Relaxed point defects in ZnGa2GeN4 (I-42m)

Each is one defect in a periodic cell, named by the atoms that it adds and removes. Nearby atoms may have rearranged, and its site needn't be the most stable one. Unless it was free, the lattice is the bulk crystal's, which may come from another functional.

One N vacancy (Ga20Ge10N39Zn10, charge +3), relaxed in r2SCAN:
79
Lattice="-4.5242 0 8.867 -9.0483 4.5242 0 -6.7862 -6.7862 -4.4335" pbc="T T T"
N -7.982 -5.587 -3.33
N -10.121 -3.469 -3.319
Ga -6.984 -4.267 -2.435
Ga -13.322 -2.462 -2.435
Ga -11.286 -4.576 -2.225
Ga -9.093 -2.228 -2.229
Ga -11.285 0.026 -2.207
N -10.235 -5.731 -1.1
N -12.368 -3.353 -1.094
N -7.876 -3.315 -1.097
N -10.258 -1.189 -1.107
N -5.723 -1.198 -1.12
N -12.355 1.221 -1.118
N -7.858 1.183 -1.125
Zn -9.076 -4.517 -0.001
Ge -11.297 -2.262 0.002
Ge -6.784 -2.242 -0.003
Zn -9.041 -0.005 0.003
Zn -4.527 -0.022 0.006
Ge -6.78 2.216 -0.028
Ge -11.272 2.289 0.005
Ge -16.034 -2.47 0.229
Zn -13.382 0.189 0.183
N -14.745 -3.361 1.136
N -10.249 -3.326 1.115
N -5.729 -3.339 1.097
N -16.92 -1.179 1.136
N -12.387 -1.207 1.102
N -7.849 -1.204 1.112
N -3.31 -1.193 1.119
N -10.231 1.2 1.116
N -5.721 1.185 1.111
N -7.849 3.324 1.1
Ga -11.317 -4.522 2.207
Ga -13.563 -2.252 2.237
Ga -9.041 -2.266 2.21
Ga -4.516 -2.241 2.23
Ga -15.824 0.015 2.24
Ga -11.283 0.003 2.226
Ga -6.784 -0.015 2.217
Ga -2.277 0.018 2.214
Ga -9.016 2.229 2.211
Ga -18.154 -2.281 2.265
N -10.121 -5.575 3.331
N -17.029 -3.461 3.324
N -12.507 -3.46 3.32
N -7.98 -3.458 3.321
N -14.637 -1.063 3.318
N -10.105 -1.074 3.317
N -5.585 -1.068 3.319
N -12.506 1.057 3.304
N -7.977 1.054 3.32
N -10.07 3.487 3.287
Zn -11.308 -6.781 4.421
Ge -13.599 -4.517 4.402
Ge -9.045 -4.516 4.415
Zn -15.802 -2.268 4.403
Zn -6.78 -2.257 4.432
Zn -11.319 -2.225 4.398
Ge -13.573 0.006 4.433
Ge -9.039 -0.009 4.432
Ge -4.526 -0.008 4.437
Zn -11.348 2.22 4.448
Zn -6.778 2.214 4.43
N -12.514 -1.074 5.54
N -7.976 -1.066 5.544
N -14.636 1.068 5.54
N -10.116 1.062 5.535
N -5.582 1.059 5.549
N -12.495 3.452 5.54
N -10.086 -3.447 5.554
N -17.024 -1.037 5.555
Ga -11.318 -0.012 6.64
Ga -6.772 -0.012 6.64
Ga -13.573 2.255 6.645
Ga -9.028 -2.23 6.661
Ga -9.071 2.194 6.695
N -5.699 -1.189 7.751
N -7.848 1.168 7.757

One N vacancy (Ga20Ge10N39Zn10, charge +1), loosely relaxed in r2SCAN:
79
Lattice="-4.5242 0 8.867 -9.0483 4.5242 0 -6.7862 -6.7862 -4.4335" pbc="T T T"
N -7.981 -5.603 -3.321
N -10.115 -3.465 -3.315
Ga -6.838 -4.488 -2.255
Ga -11.313 -4.535 -2.219
Ga -13.541 -2.305 -2.237
Ga -9.054 -2.262 -2.222
Ga -11.296 -0.001 -2.212
N -10.252 -5.725 -1.114
N -12.383 -3.329 -1.099
N -7.85 -3.338 -1.103
N -10.241 -1.204 -1.107
N -5.721 -1.2 -1.111
N -12.38 1.187 -1.116
N -7.85 1.203 -1.107
Ge -15.782 -2.216 -0.052
Zn -9.061 -4.534 0.004
Ge -11.305 -2.265 0.004
Ge -6.783 -2.259 0.001
Zn -9.039 -0.001 0.003
Zn -4.526 0.005 0.001
Ge -11.305 2.262 0.005
Ge -6.78 2.265 -0.003
Zn -13.511 0.055 0.066
N -14.764 -3.312 1.097
N -10.25 -3.332 1.115
N -5.719 -3.345 1.102
N -16.88 -1.19 1.09
N -12.388 -1.2 1.106
N -7.849 -1.209 1.115
N -3.329 -1.201 1.112
N -10.245 1.189 1.115
N -5.727 1.198 1.115
N -7.861 3.335 1.122
Ga -11.315 -4.533 2.213
Ga -18.082 -2.27 2.194
Ga -13.578 -2.268 2.225
Ga -9.047 -2.272 2.216
Ga -4.519 -2.261 2.226
Ga -15.837 -0.008 2.222
Ga -11.304 -0.003 2.228
Ga -6.788 -0.005 2.218
Ga -2.269 -0.009 2.22
Ga -9.051 2.252 2.221
N -10.105 -5.598 3.307
N -17.027 -3.455 3.318
N -12.504 -3.462 3.323
N -7.983 -3.468 3.326
N -14.638 -1.065 3.331
N -10.113 -1.079 3.323
N -5.592 -1.073 3.317
N -12.5 1.064 3.323
N -7.986 1.056 3.32
N -10.091 3.478 3.313
Ge -13.578 -4.523 4.426
Ge -9.05 -4.535 4.424
Zn -15.832 -2.269 4.432
Zn -11.316 -2.26 4.436
Zn -6.784 -2.267 4.435
Ge -13.567 0.001 4.439
Ge -9.049 -0.006 4.434
Ge -4.528 -0.007 4.433
Zn -6.795 2.247 4.445
Zn -11.295 2.27 4.436
N -7.987 -1.076 5.545
N -10.11 1.065 5.544
N -5.592 1.056 5.548
N -12.503 3.454 5.54
N -10.109 -3.483 5.564
N -17.046 -1.066 5.57
N -12.503 -1.067 5.555
N -14.637 1.061 5.55
Ga -6.792 -0.006 6.647
Ga -13.569 2.261 6.649
Ga -9.049 2.269 6.638
Ga -9.047 -2.257 6.654
Ga -11.307 0.006 6.655
N -5.727 -1.206 7.749
N -7.855 1.196 7.748
Zn -4.524 -0.007 8.845

One N vacancy (Ga20Ge10N39Zn10, charge -1), loosely relaxed in r2SCAN:
79
Lattice="-4.5242 0 8.867 -9.0483 4.5242 0 -6.7862 -6.7862 -4.4335" pbc="T T T"
N -7.991 -5.607 -3.328
N -10.119 -3.466 -3.316
Ga -6.582 -4.669 -2.316
Ga -13.729 -2.055 -2.313
Ga -11.366 -4.483 -2.213
Ga -9.004 -2.32 -2.218
Ga -11.298 -0.017 -2.229
N -7.754 -3.425 -1.16
N -12.476 -3.23 -1.166
N -10.273 -5.696 -1.119
N -10.22 -1.224 -1.127
N -5.703 -1.204 -1.109
N -12.413 1.133 -1.093
N -7.852 1.189 -1.116
Zn -13.593 -4.49 -0.01
Zn -9.016 -4.545 -0.006
Ge -11.335 -2.26 -0.029
Ge -6.767 -2.299 -0.025
Zn -13.696 -0.143 0.011
Zn -9.05 -0.004 -0.004
Zn -4.518 -0.016 0.038
Zn -0.029 -0.018 -0.011
Ge -11.331 2.234 0.006
Ge -6.802 2.256 0.016
Ge -15.666 -2.118 0.135
N -10.259 -3.331 1.08
N -5.708 -3.342 1.11
N -12.377 -1.207 1.115
N -7.841 -1.217 1.08
N -3.307 -1.207 1.144
N -10.237 1.204 1.123
N -5.732 1.19 1.121
N -7.877 3.32 1.101
N -14.762 -3.412 1.215
N -16.961 -1.191 1.202
Ga -11.312 -4.524 2.212
Ga -18.119 -2.274 2.247
Ga -13.569 -2.292 2.232
Ga -9.057 -2.259 2.181
Ga -4.515 -2.272 2.224
Ga -15.84 -0.004 2.223
Ga -11.314 0.007 2.21
Ga -6.796 -0.014 2.209
Ga -2.232 0.016 2.254
Ga -9.052 2.301 2.25
N -10.133 -5.582 3.335
N -17.046 -3.48 3.339
N -12.5 -3.472 3.339
N -7.971 -3.422 3.288
N -14.613 -1.058 3.318
N -10.108 -1.057 3.292
N -5.587 -1.067 3.314
N -12.483 1.079 3.341
N -7.984 1.058 3.315
N -10.022 3.559 3.379
Ge -13.574 -4.54 4.446
Ge -9.027 -4.49 4.393
Zn -15.817 -2.274 4.414
Zn -6.78 -2.259 4.429
Zn -11.311 -2.246 4.416
Ge -13.558 0 4.44
Ge -9.048 -0.006 4.427
Ge -4.529 0.009 4.431
Zn -11.252 2.319 4.439
N -10.075 -3.387 5.473
N -7.973 -1.062 5.545
N -16.97 -1.032 5.464
N -10.12 1.047 5.546
N -14.632 1.066 5.544
N -5.599 1.072 5.539
N -12.518 3.459 5.547
N -12.501 -1.075 5.555
Ga -9.033 -2.27 6.644
Ga -13.573 2.254 6.647
Ga -11.305 -0.012 6.656
Ga -6.79 0.005 6.651
Ga -9.065 2.221 6.686
N -5.749 -1.23 7.74
N -7.855 1.162 7.786

One N vacancy (Ga20Ge10N39Zn10, atomic moments summing to 0.7 μB), loosely relaxed in r2SCAN:
79
Lattice="-4.5242 0 8.867 -9.0483 4.5242 0 -6.7862 -6.7862 -4.4335" pbc="T T T"
N -7.975 -5.6 -3.31
N -10.118 -3.466 -3.315
Ga -6.676 -4.578 -2.263
Ga -11.344 -4.506 -2.217
Ga -9.026 -2.296 -2.218
Ga -13.649 -2.151 -2.237
Ga -11.291 -0.007 -2.225
N -10.266 -5.708 -1.117
N -7.796 -3.386 -1.135
N -12.437 -3.275 -1.134
N -10.231 -1.215 -1.118
N -5.711 -1.202 -1.111
N -12.382 1.176 -1.116
N -7.854 1.201 -1.105
Zn -9.037 -4.54 -0.005
Ge -11.322 -2.265 -0.016
Ge -6.775 -2.282 -0.016
Ge -15.755 -2.224 0.047
Zn -13.573 -0.015 0.009
Zn -9.045 -0.005 -0.001
Zn -4.526 -0.004 0.02
Ge -11.312 2.258 0.003
Ge -6.799 2.27 0.019
N -5.71 -3.358 1.094
N -10.254 -3.331 1.096
N -16.923 -1.2 1.144
N -12.396 -1.204 1.1
N -7.843 -1.215 1.096
N -3.32 -1.203 1.125
N -10.243 1.195 1.114
N -5.734 1.196 1.119
N -7.872 3.342 1.129
N -14.767 -3.384 1.175
Ga -11.312 -4.527 2.213
Ga -18.105 -2.274 2.224
Ga -13.577 -2.286 2.23
Ga -9.051 -2.265 2.198
Ga -4.518 -2.27 2.218
Ga -15.838 -0.013 2.217
Ga -11.315 0.001 2.212
Ga -6.793 -0.009 2.213
Ga -2.254 0.005 2.238
Ga -9.058 2.273 2.236
N -10.116 -5.585 3.321
N -17.043 -3.468 3.335
N -12.5 -3.467 3.333
N -7.972 -3.446 3.299
N -14.629 -1.066 3.323
N -10.114 -1.065 3.302
N -5.588 -1.072 3.31
N -12.501 1.063 3.325
N -7.987 1.058 3.316
N -10.086 3.49 3.349
Ge -13.568 -4.533 4.447
Ge -9.033 -4.507 4.407
Zn -15.829 -2.273 4.426
Zn -6.781 -2.262 4.427
Zn -11.315 -2.249 4.426
Ge -13.567 -0.004 4.438
Ge -9.052 -0.004 4.428
Ge -4.529 0 4.43
Zn -11.293 2.275 4.441
Zn -6.799 2.267 4.437
N -10.087 -3.418 5.503
N -7.976 -1.062 5.539
N -17.007 -1.047 5.517
N -14.633 1.067 5.543
N -10.119 1.052 5.55
N -5.593 1.065 5.542
N -12.513 3.455 5.543
N -12.506 -1.07 5.557
Ga -9.036 -2.254 6.64
Ga -6.788 0.004 6.649
Ga -11.311 -0.003 6.661
Ga -9.063 2.233 6.68
Ga -13.572 2.26 6.65
N -5.73 -1.208 7.747
N -7.849 1.176 7.777
Zn -4.533 -0.001 8.858

One N vacancy (Ga20Ge10N39Zn10, charge +2, atomic moments summing to 0.6 μB), loosely relaxed in r2SCAN:
79
Lattice="-4.5242 0 8.867 -9.0483 4.5242 0 -6.7862 -6.7862 -4.4335" pbc="T T T"
N -7.984 -5.601 -3.327
N -10.118 -3.466 -3.319
Ga -6.909 -4.393 -2.33
Ga -13.439 -2.386 -2.328
Ga -11.298 -4.555 -2.224
Ga -9.072 -2.248 -2.227
Ga -11.29 0.011 -2.21
N -10.243 -5.729 -1.107
N -12.372 -3.347 -1.094
N -7.867 -3.324 -1.096
N -10.25 -1.199 -1.107
N -5.723 -1.197 -1.114
N -12.371 1.199 -1.117
N -7.855 1.195 -1.115
Zn -9.07 -4.527 0.006
Ge -11.3 -2.265 0.005
Ge -6.786 -2.248 0.001
Zn -9.042 -0.003 0.003
Zn -4.527 -0.005 0.001
Ge -6.778 2.242 -0.016
Ge -11.293 2.272 0.005
Ge -15.87 -2.305 0.056
Zn -13.458 0.114 0.123
N -14.751 -3.335 1.118
N -10.25 -3.329 1.118
N -5.728 -3.34 1.102
N -16.899 -1.183 1.115
N -12.388 -1.205 1.105
N -7.852 -1.205 1.116
N -3.324 -1.198 1.112
N -10.242 1.192 1.115
N -5.724 1.191 1.112
N -7.86 3.325 1.109
Ga -11.316 -4.529 2.212
Ga -18.11 -2.277 2.222
Ga -13.57 -2.262 2.234
Ga -9.047 -2.269 2.216
Ga -4.52 -2.252 2.228
Ga -15.834 0.003 2.233
Ga -11.297 -0.001 2.228
Ga -6.787 -0.009 2.218
Ga -2.276 -0.001 2.217
Ga -9.039 2.238 2.217
N -10.111 -5.591 3.317
N -17.027 -3.458 3.319
N -12.502 -3.46 3.326
N -7.984 -3.462 3.328
N -14.637 -1.062 3.326
N -10.113 -1.078 3.324
N -5.591 -1.07 3.319
N -12.503 1.064 3.315
N -7.983 1.054 3.32
N -10.088 3.475 3.305
Ge -13.587 -4.519 4.415
Ge -9.049 -4.529 4.419
Zn -15.818 -2.269 4.418
Zn -6.783 -2.262 4.435
Zn -11.319 -2.246 4.429
Ge -13.569 0.006 4.437
Ge -9.046 -0.008 4.433
Ge -4.527 -0.007 4.435
Zn -6.788 2.229 4.442
Zn -11.316 2.253 4.442
N -7.984 -1.072 5.545
N -14.637 1.065 5.545
N -10.114 1.065 5.538
N -12.498 3.454 5.538
N -10.099 -3.47 5.563
N -17.035 -1.055 5.561
N -12.509 -1.067 5.55
N -5.587 1.055 5.55
Ga -11.313 0 6.649
Ga -6.785 -0.009 6.643
Ga -13.571 2.259 6.646
Ga -9.039 -2.244 6.659
Ga -9.061 2.239 6.657
N -5.717 -1.2 7.749
N -7.853 1.186 7.75
Zn -4.525 -0.004 8.845

One N vacancy (Ga20Ge10N39Zn10, charge +3), relaxed in HSE06:
79
Lattice="-4.5242 0 8.867 -9.0483 4.5242 0 -6.7862 -6.7862 -4.4335" pbc="T T T"
N -7.987 -5.577 -3.326
N -10.115 -3.471 -3.321
Ga -6.996 -4.249 -2.454
Ga -13.3 -2.479 -2.461
Ga -11.279 -4.577 -2.227
Ga -9.097 -2.225 -2.227
Ga -11.288 0.028 -2.209
N -10.241 -5.739 -1.104
N -12.359 -3.342 -1.105
N -7.869 -3.311 -1.103
N -10.267 -1.192 -1.111
N -5.727 -1.208 -1.12
N -12.345 1.23 -1.119
N -7.853 1.184 -1.131
Zn -9.081 -4.516 -0.001
Ge -11.296 -2.261 0.002
Ge -6.785 -2.243 -0.002
Zn -9.042 -0.007 0.005
Zn -4.527 -0.024 0.009
Ge -6.782 2.208 -0.029
Ge -11.27 2.294 0.008
Zn -13.37 0.202 0.19
Ge -16.066 -2.5 0.257
N -14.751 -3.35 1.141
N -10.256 -3.318 1.12
N -5.734 -3.335 1.1
N -16.918 -1.186 1.139
N -12.383 -1.21 1.103
N -7.843 -1.211 1.117
N -3.306 -1.201 1.125
N -10.236 1.209 1.12
N -5.725 1.192 1.116
N -7.839 3.316 1.101
Ga -11.318 -4.52 2.208
Ga -9.044 -2.263 2.212
Ga -13.56 -2.25 2.241
Ga -4.518 -2.238 2.236
Ga -15.828 0.016 2.241
Ga -11.279 0.006 2.229
Ga -6.785 -0.013 2.218
Ga -2.278 0.02 2.211
Ga -9.012 2.229 2.211
Ga -18.159 -2.284 2.272
N -10.121 -5.572 3.328
N -17.038 -3.475 3.32
N -12.513 -3.464 3.321
N -7.989 -3.465 3.319
N -14.63 -1.052 3.311
N -10.097 -1.062 3.316
N -5.582 -1.06 3.318
N -12.514 1.05 3.302
N -7.98 1.051 3.321
N -10.059 3.5 3.281
Ge -13.602 -4.52 4.398
Ge -9.049 -4.52 4.412
Zn -15.798 -2.269 4.39
Zn -6.782 -2.258 4.432
Zn -11.314 -2.221 4.395
Ge -13.571 0.004 4.435
Ge -9.036 -0.007 4.436
Ge -4.526 -0.009 4.44
Zn -11.351 2.215 4.449
Zn -6.775 2.221 4.427
N -12.518 -1.07 5.545
N -7.979 -1.06 5.548
N -14.63 1.061 5.542
N -10.112 1.056 5.539
N -12.499 3.457 5.544
N -10.077 -3.458 5.561
N -17.031 -1.033 5.555
N -5.575 1.057 5.55
Ga -11.315 -0.016 6.642
Ga -6.77 -0.011 6.638
Ga -13.572 2.254 6.643
Ga -9.026 -2.229 6.661
Ga -9.068 2.187 6.696
N -5.703 -1.195 7.747
N -7.843 1.17 7.754
Zn -4.524 0.003 8.856

One N vacancy (Ga20Ge10N39Zn10, charge +2, atomic moments summing to 0.6 μB), loosely relaxed in HSE06:
79
Lattice="-4.5242 0 8.867 -9.0483 4.5242 0 -6.7862 -6.7862 -4.4335" pbc="T T T"
N -7.991 -5.59 -3.323
N -10.112 -3.471 -3.316
Ga -6.933 -4.356 -2.362
Ga -13.406 -2.409 -2.359
Ga -11.292 -4.56 -2.224
Ga -9.079 -2.241 -2.226
Ga -11.293 0.016 -2.208
N -10.247 -5.737 -1.108
N -12.361 -3.338 -1.1
N -7.863 -3.316 -1.101
N -10.26 -1.2 -1.111
N -5.73 -1.209 -1.118
N -12.363 1.21 -1.115
N -7.849 1.195 -1.122
Zn -9.071 -4.527 0.008
Ge -11.298 -2.263 0.006
Ge -6.786 -2.249 0.002
Zn -9.043 -0.004 0.005
Zn -4.529 -0.011 0.002
Ge -6.779 2.232 -0.019
Ge -11.29 2.277 0.009
Ge -15.89 -2.323 0.075
Zn -13.446 0.124 0.131
N -14.76 -3.33 1.124
N -10.255 -3.322 1.122
N -5.733 -3.336 1.105
N -16.898 -1.192 1.122
N -12.382 -1.21 1.108
N -7.845 -1.212 1.12
N -3.318 -1.204 1.121
N -10.244 1.201 1.12
N -5.728 1.196 1.118
N -7.848 3.318 1.111
Ga -11.316 -4.528 2.212
Ga -18.116 -2.278 2.229
Ga -13.571 -2.261 2.233
Ga -9.047 -2.266 2.218
Ga -4.52 -2.252 2.232
Ga -15.836 0.003 2.233
Ga -11.294 0.002 2.229
Ga -6.788 -0.009 2.219
Ga -2.275 0.001 2.217
Ga -9.034 2.239 2.218
N -10.11 -5.585 3.317
N -17.036 -3.468 3.318
N -12.512 -3.467 3.322
N -7.991 -3.47 3.325
N -14.632 -1.056 3.319
N -10.103 -1.066 3.32
N -5.584 -1.063 3.317
N -12.511 1.054 3.312
N -7.986 1.052 3.32
N -10.08 3.484 3.299
Ge -13.594 -4.522 4.41
Ge -9.052 -4.53 4.418
Zn -15.815 -2.271 4.411
Zn -6.784 -2.262 4.435
Zn -11.318 -2.241 4.415
Ge -13.571 0.002 4.438
Ge -9.043 -0.005 4.437
Ge -4.527 -0.008 4.438
Zn -11.321 2.247 4.443
Zn -6.785 2.234 4.44
N -7.986 -1.065 5.549
N -14.632 1.058 5.549
N -10.11 1.059 5.543
N -12.504 3.458 5.544
N -10.091 -3.473 5.565
N -12.514 -1.067 5.551
N -17.041 -1.046 5.564
N -5.581 1.053 5.551
Ga -11.312 -0.006 6.647
Ga -6.781 -0.008 6.644
Ga -13.572 2.258 6.646
Ga -9.036 -2.242 6.659
Ga -9.061 2.234 6.661
N -5.72 -1.204 7.748
N -7.85 1.186 7.747
Zn -4.525 -0.004 8.85

One N vacancy (Ga20Ge10N39Zn10, charge +1), relaxed in HSE06:
79
Lattice="-4.5242 0 8.867 -9.0483 4.5242 0 -6.7862 -6.7862 -4.4335" pbc="T T T"
N -7.984 -5.591 -3.316
N -10.108 -3.472 -3.313
Ga -6.848 -4.471 -2.263
Ga -11.306 -4.54 -2.219
Ga -13.527 -2.318 -2.249
Ga -9.057 -2.259 -2.221
Ga -11.3 0.001 -2.21
N -10.254 -5.733 -1.114
N -12.373 -3.324 -1.106
N -7.846 -3.329 -1.105
N -10.251 -1.208 -1.111
N -5.729 -1.209 -1.115
N -12.375 1.192 -1.111
N -7.846 1.205 -1.113
Ge -15.769 -2.205 -0.063
Zn -9.058 -4.534 0.007
Ge -11.304 -2.265 0.004
Ge -6.783 -2.259 0.004
Zn -9.041 -0.003 0.004
Zn -4.527 0.001 -0.001
Ge -11.305 2.265 0.008
Ge -6.78 2.257 -0.005
Zn -13.513 0.052 0.071
N -14.775 -3.304 1.096
N -10.255 -3.325 1.119
N -5.726 -3.341 1.107
N -16.871 -1.203 1.089
N -12.382 -1.207 1.109
N -7.844 -1.216 1.12
N -3.323 -1.205 1.119
N -10.249 1.197 1.119
N -5.73 1.202 1.119
N -7.85 3.327 1.123
Ga -11.315 -4.532 2.213
Ga -18.082 -2.267 2.197
Ga -13.581 -2.269 2.222
Ga -9.048 -2.271 2.22
Ga -4.519 -2.261 2.227
Ga -15.839 -0.011 2.22
Ga -11.304 -0.001 2.227
Ga -6.789 -0.005 2.218
Ga -2.265 -0.006 2.221
Ga -9.049 2.255 2.223
N -10.102 -5.592 3.307
N -17.035 -3.463 3.316
N -12.513 -3.468 3.32
N -7.991 -3.477 3.324
N -14.633 -1.06 3.326
N -10.108 -1.069 3.322
N -5.585 -1.066 3.316
N -12.508 1.056 3.321
N -7.992 1.051 3.317
N -10.08 3.489 3.311
Ge -13.581 -4.526 4.424
Ge -9.053 -4.537 4.426
Zn -15.831 -2.27 4.431
Zn -11.317 -2.26 4.432
Zn -6.785 -2.268 4.435
Ge -13.57 -0.001 4.439
Ge -9.049 -0.005 4.437
Ge -4.527 -0.007 4.436
Zn -6.795 2.25 4.442
Zn -11.296 2.272 4.432
N -7.991 -1.07 5.55
N -10.108 1.06 5.547
N -5.588 1.052 5.549
N -12.507 3.461 5.545
N -10.102 -3.488 5.57
N -17.054 -1.06 5.574
N -12.51 -1.063 5.556
N -14.633 1.054 5.554
Ga -6.79 -0.005 6.648
Ga -13.57 2.262 6.648
Ga -9.049 2.268 6.636
Ga -9.045 -2.257 6.657
Ga -11.308 0.003 6.652
N -5.731 -1.211 7.749
N -7.852 1.201 7.744
Zn -4.524 -0.006 8.849

One N vacancy (Ga20Ge10N39Zn10, atomic moments summing to 0.7 μB), relaxed in HSE06:
79
Lattice="-4.5242 0 8.867 -9.0483 4.5242 0 -6.7862 -6.7862 -4.4335" pbc="T T T"
N -7.978 -5.59 -3.304
N -10.11 -3.472 -3.313
Ga -6.679 -4.57 -2.264
Ga -11.339 -4.506 -2.214
Ga -9.029 -2.293 -2.218
Ga -13.638 -2.155 -2.247
Ga -11.295 -0.006 -2.225
N -10.27 -5.717 -1.119
N -7.793 -3.377 -1.139
N -12.43 -3.271 -1.138
N -10.239 -1.219 -1.121
N -5.718 -1.21 -1.112
N -12.375 1.184 -1.116
N -7.847 1.206 -1.109
Zn -9.035 -4.541 -0.005
Ge -11.323 -2.264 -0.017
Ge -6.776 -2.283 -0.014
Ge -15.748 -2.21 0.038
Zn -13.576 -0.015 0.007
Zn -9.046 -0.005 -0.001
Zn -4.526 -0.009 0.023
Ge -11.311 2.259 0.007
Ge -6.797 2.265 0.019
N -5.716 -3.35 1.098
N -10.261 -3.324 1.097
N -16.917 -1.21 1.148
N -12.391 -1.21 1.101
N -7.837 -1.221 1.1
N -3.314 -1.21 1.134
N -10.247 1.202 1.119
N -5.737 1.201 1.126
N -7.861 3.337 1.13
N -14.781 -3.374 1.174
Ga -11.314 -4.527 2.211
Ga -18.106 -2.271 2.228
Ga -13.581 -2.285 2.225
Ga -9.053 -2.265 2.197
Ga -4.517 -2.273 2.222
Ga -15.838 -0.015 2.215
Ga -11.315 0 2.211
Ga -6.794 -0.009 2.215
Ga -2.25 0.006 2.239
Ga -9.055 2.277 2.235
N -10.114 -5.578 3.32
N -17.048 -3.478 3.33
N -12.511 -3.474 3.326
N -7.98 -3.454 3.295
N -14.623 -1.06 3.318
N -10.106 -1.056 3.299
N -5.582 -1.066 3.309
N -12.505 1.054 3.325
N -7.995 1.052 3.313
N -10.076 3.5 3.348
Ge -13.569 -4.536 4.445
Ge -9.036 -4.509 4.408
Zn -15.828 -2.274 4.424
Zn -11.314 -2.251 4.418
Zn -6.784 -2.264 4.429
Ge -13.568 -0.006 4.438
Ge -9.052 -0.002 4.432
Ge -4.528 -0.001 4.432
Zn -11.293 2.277 4.44
Zn -6.804 2.27 4.434
N -10.082 -3.424 5.506
N -7.982 -1.058 5.544
N -17.01 -1.04 5.515
N -14.627 1.059 5.548
N -5.59 1.06 5.543
N -12.509 -1.067 5.557
N -10.116 1.047 5.554
N -12.517 3.462 5.55
Ga -9.038 -2.256 6.643
Ga -6.789 0.003 6.65
Ga -11.312 -0.006 6.66
Ga -9.059 2.23 6.679
Ga -13.573 2.26 6.65
N -5.736 -1.213 7.746
N -7.845 1.178 7.777
Zn -4.533 -0.001 8.861

One N vacancy (Ga20Ge10N39Zn10, charge -1), loosely relaxed in HSE06:
79
Lattice="-4.5242 0 8.867 -9.0483 4.5242 0 -6.7862 -6.7862 -4.4335" pbc="T T T"
N -7.995 -5.598 -3.323
N -10.113 -3.47 -3.316
Ga -6.581 -4.666 -2.317
Ga -13.721 -2.057 -2.317
Ga -11.358 -4.485 -2.212
Ga -9.006 -2.318 -2.216
Ga -11.301 -0.016 -2.228
N -7.751 -3.417 -1.162
N -12.467 -3.233 -1.166
N -10.277 -5.708 -1.121
N -10.228 -1.227 -1.129
N -5.712 -1.211 -1.111
N -12.405 1.143 -1.095
N -7.847 1.194 -1.121
Zn -13.599 -4.49 -0.006
Zn -9.014 -4.549 -0.006
Ge -11.334 -2.262 -0.032
Ge -6.771 -2.299 -0.024
Zn -13.699 -0.146 0.015
Zn -9.051 -0.003 -0.003
Zn -4.518 -0.019 0.036
Zn -0.024 -0.013 -0.006
Ge -11.329 2.238 0.007
Ge -6.8 2.251 0.017
Ge -15.66 -2.106 0.127
N -10.263 -3.326 1.083
N -5.715 -3.332 1.114
N -12.366 -1.214 1.116
N -7.836 -1.22 1.085
N -3.303 -1.213 1.148
N -10.241 1.213 1.126
N -5.734 1.194 1.127
N -7.866 3.315 1.101
N -14.777 -3.403 1.218
N -16.957 -1.203 1.206
Ga -11.312 -4.523 2.211
Ga -18.122 -2.271 2.25
Ga -13.569 -2.291 2.225
Ga -9.057 -2.259 2.182
Ga -4.514 -2.273 2.225
Ga -15.841 -0.005 2.219
Ga -11.312 0.008 2.208
Ga -6.797 -0.012 2.212
Ga -2.228 0.015 2.255
Ga -9.05 2.307 2.25
N -10.127 -5.571 3.334
N -17.054 -3.491 3.333
N -12.508 -3.477 3.334
N -7.978 -3.43 3.284
N -14.605 -1.052 3.309
N -5.582 -1.061 3.312
N -10.101 -1.048 3.291
N -12.492 1.067 3.335
N -7.994 1.054 3.313
N -10.017 3.563 3.379
Ge -13.574 -4.541 4.446
Ge -9.025 -4.49 4.397
Zn -15.816 -2.275 4.407
Zn -6.783 -2.26 4.43
Zn -11.311 -2.247 4.412
Ge -13.561 -0.002 4.439
Ge -9.049 -0.003 4.431
Ge -4.529 0.007 4.433
Zn -11.259 2.316 4.436
N -10.07 -3.39 5.474
N -7.98 -1.056 5.549
N -16.97 -1.028 5.463
N -10.12 1.042 5.549
N -14.627 1.06 5.547
N -5.593 1.066 5.542
N -12.508 -1.071 5.556
N -12.523 3.464 5.553
Ga -9.035 -2.27 6.646
Ga -13.575 2.255 6.648
Ga -11.308 -0.016 6.655
Ga -6.791 0.005 6.651
Ga -9.062 2.217 6.685
N -5.751 -1.23 7.74
N -7.849 1.168 7.785
